Relaxed structures: Fm-3m YB12(100) on Cmcm ZrSi(010)

1 cell of YB12(100) on 2 of ZrSi(010), with [01-1] along [101]; the film is strained by +0.5% and +0.2% in the plane and −0.1% along its normal. The learned potential PET-MAD placed the film on the substrate, for up to three pairs of terminations. DFT then relaxed up to 6 Å on each side of the interface, with the rest of the substrate held and the rest of the film rigid, and the same atoms of each slab alone.

The interface (36 B, 12 Si, 3 Y and 12 Zr atoms), relaxed in r2SCAN+rVV10:
63
Lattice="3.7506 3.7628 0 -3.7506 3.7628 0 0 0 38.4" pbc="T T F"
Si -2.815 3.761 7.088
Si 0.936 3.761 7.088
Zr -0.939 1.88 7.6
Zr -0.939 5.642 7.6
Zr -2.813 3.762 9.786
Zr 0.937 3.762 9.786
Si -0.938 1.882 10.387
Si -0.938 5.645 10.387
Si 0.938 1.881 11.948
Si 0.938 5.644 11.948
Zr -0.938 3.763 12.62
Zr 2.813 3.763 12.62
Zr 0.938 1.881 14.697
Zr 0.938 5.644 14.697
Si -0.938 3.763 15.37
Si 2.813 3.763 15.37
Si -2.811 3.758 16.869
Si 0.941 3.759 17.003
Zr -0.931 1.876 17.584
Zr -0.936 5.639 17.584
Zr -2.806 3.749 19.519
Si -0.93 1.867 20.327
Si -0.918 5.617 20.33
Zr 0.959 3.734 20.42
B 0.962 1.349 21.524
B -1.42 3.729 21.525
B 3.342 3.729 21.528
B 0.962 6.115 21.522
B 0.96 2.471 22.78
B -0.298 3.732 22.781
B 2.221 3.732 22.783
B 0.961 4.989 22.778
Y -2.789 3.731 23.923
B -0.312 2.459 24.031
B 2.233 2.456 24.03
B -0.31 5.006 24.03
B 2.232 5.008 24.03
B 0.961 2.462 25.279
B -0.306 3.732 25.278
B 2.23 3.731 25.275
B 0.962 4.999 25.278
B 0.961 1.241 26.484
B -1.524 3.731 26.483
B 3.45 3.73 26.479
B 0.962 6.221 26.477
B -0.309 1.241 27.731
B -1.517 2.454 27.727
B -1.518 5.009 27.731
B -0.31 6.22 27.729
Y 0.963 3.729 27.757
B 0.962 1.233 28.979
B -1.522 3.729 28.972
B 3.445 3.729 28.977
B 0.962 6.225 28.971
B 0.961 2.414 30.243
B -0.333 3.731 30.231
B 2.258 3.731 30.237
B 0.961 5.03 30.218
B 2.274 2.425 31.346
Y -2.791 3.728 31.344
B -0.35 2.433 31.352
B -0.309 5.026 31.372
B 2.23 5.032 31.369

The strained slab of Fm-3m YB12(100) alone (36 B and 3 Y atoms), relaxed in r2SCAN+rVV10:
39
Lattice="3.7506 3.7628 0 -3.7506 3.7628 0 0 0 23.04" pbc="T T F"
B 0.978 1.349 6.698
B -3.615 3.708 6.676
B -1.932 3.708 6.669
B 0.978 6.066 6.7
B 0.976 2.753 7.53
B 0.976 4.661 7.531
B -0.483 3.707 7.701
B 2.436 3.706 7.707
B -0.286 2.445 8.947
B 2.235 2.44 8.948
B -0.289 4.968 8.947
B 2.237 4.972 8.948
Y -2.775 3.707 9.173
B 0.975 2.407 10.211
B 0.975 5.004 10.208
B -0.256 3.706 10.263
B 2.208 3.706 10.259
B 0.975 1.216 11.471
B -1.511 3.706 11.471
B 3.463 3.705 11.467
B 0.975 6.196 11.464
B -0.296 1.216 12.719
B -1.504 2.429 12.715
Y 0.976 3.704 12.745
B -1.505 4.984 12.719
B -0.297 6.195 12.717
B 0.975 1.208 13.967
B -1.509 3.704 13.96
B 3.459 3.704 13.965
B 0.975 6.2 13.959
B 0.974 2.389 15.231
B -0.32 3.706 15.218
B 2.271 3.706 15.224
B 0.974 5.005 15.205
B -0.336 2.407 16.34
B 2.287 2.4 16.334
Y -2.778 3.703 16.332
B -0.295 5.001 16.359
B 2.244 5.007 16.356

The interface (36 B, 12 Si, 3 Y and 12 Zr atoms), relaxed in r2SCAN+rVV10:
63
Lattice="3.7506 3.7628 0 -3.7506 3.7628 0 0 0 38.4" pbc="T T F"
Si -2.815 3.761 6.846
Si 0.936 3.761 6.846
Zr -0.939 1.88 7.359
Zr -0.939 5.642 7.359
Zr -2.813 3.762 9.544
Zr 0.937 3.762 9.544
Si -0.938 1.882 10.145
Si -0.938 5.645 10.145
Si 0.938 1.881 11.706
Si 0.938 5.644 11.706
Zr -0.938 3.763 12.378
Zr 2.813 3.763 12.378
Zr 0.938 1.881 14.456
Zr 0.938 5.644 14.456
Si -0.938 3.763 15.128
Si 2.813 3.763 15.128
Si -2.817 3.764 16.679
Si 0.943 3.763 16.679
Zr -0.937 1.885 17.333
Zr -0.937 5.642 17.333
Zr -2.914 3.765 19.419
Zr 1.042 3.765 19.419
Si -0.936 2.12 20.113
Si -0.936 5.41 20.115
B -2.213 2.471 21.802
B 0.341 2.471 21.802
B -2.217 5.064 21.8
B 0.346 5.063 21.8
Y 2.815 3.766 22.095
B -2.176 3.768 23.032
B 0.304 3.768 23.032
B -0.936 2.475 23.064
B -0.936 5.061 23.061
B -0.935 1.281 24.317
B -3.401 3.768 24.303
B 1.531 3.768 24.302
B -0.936 6.255 24.314
Y -0.935 3.768 25.527
B 0.342 1.276 25.567
B 1.542 2.498 25.568
B 1.537 5.037 25.567
B 0.338 6.259 25.567
B -0.936 1.275 26.827
B -3.418 3.77 26.827
B 1.548 3.768 26.831
B -0.934 6.263 26.835
B -0.935 2.527 28.038
B -0.934 5.011 28.047
B -2.218 3.769 28.066
B 0.352 3.768 28.07
Y 2.816 3.768 29.14
B -2.206 2.51 29.332
B 0.335 2.507 29.331
B -2.213 5.024 29.333
B 0.342 5.028 29.332
B -0.935 2.302 30.559
B -0.937 5.232 30.553
B -1.874 3.768 30.759
B 0.009 3.769 30.756
B 2.815 2.924 31.573
B -3.262 3.762 31.615
B 1.397 3.767 31.615
B 2.82 4.614 31.57

The strained slab of Fm-3m YB12(100) alone (36 B and 3 Y atoms), relaxed in r2SCAN+rVV10:
39
Lattice="3.7506 3.7628 0 -3.7506 3.7628 0 0 0 23.04" pbc="T T F"
B -1.874 5.066 6.604
B 0.004 5.067 6.604
Y 2.816 3.748 6.736
B 0.564 2.358 6.883
B 1.317 6.121 6.882
B -0.935 2.365 7.734
B -2.254 3.77 7.804
B 0.384 3.77 7.803
B -0.935 4.961 8.044
B -0.935 1.271 9.077
B -3.449 3.752 9.095
B 1.58 3.752 9.093
B -0.935 6.207 9.199
B 0.31 1.285 10.356
B 1.514 2.507 10.383
Y -0.935 3.764 10.396
B 1.57 5.046 10.356
B 0.367 6.268 10.383
B -0.936 1.277 11.631
B -3.417 3.772 11.631
B 1.549 3.77 11.634
B -0.933 6.265 11.638
B -0.934 2.529 12.842
B -2.218 3.771 12.869
B 0.352 3.77 12.873
B -0.933 5.013 12.85
Y 2.816 3.77 13.943
B -2.205 2.512 14.135
B 0.335 2.51 14.135
B -2.212 5.026 14.136
B 0.343 5.03 14.135
B -0.935 2.304 15.362
B -0.936 5.234 15.356
B -1.874 3.77 15.562
B 0.01 3.771 15.56
B 2.815 2.926 16.376
B -3.262 3.764 16.418
B 1.398 3.769 16.418
B 2.82 4.616 16.373
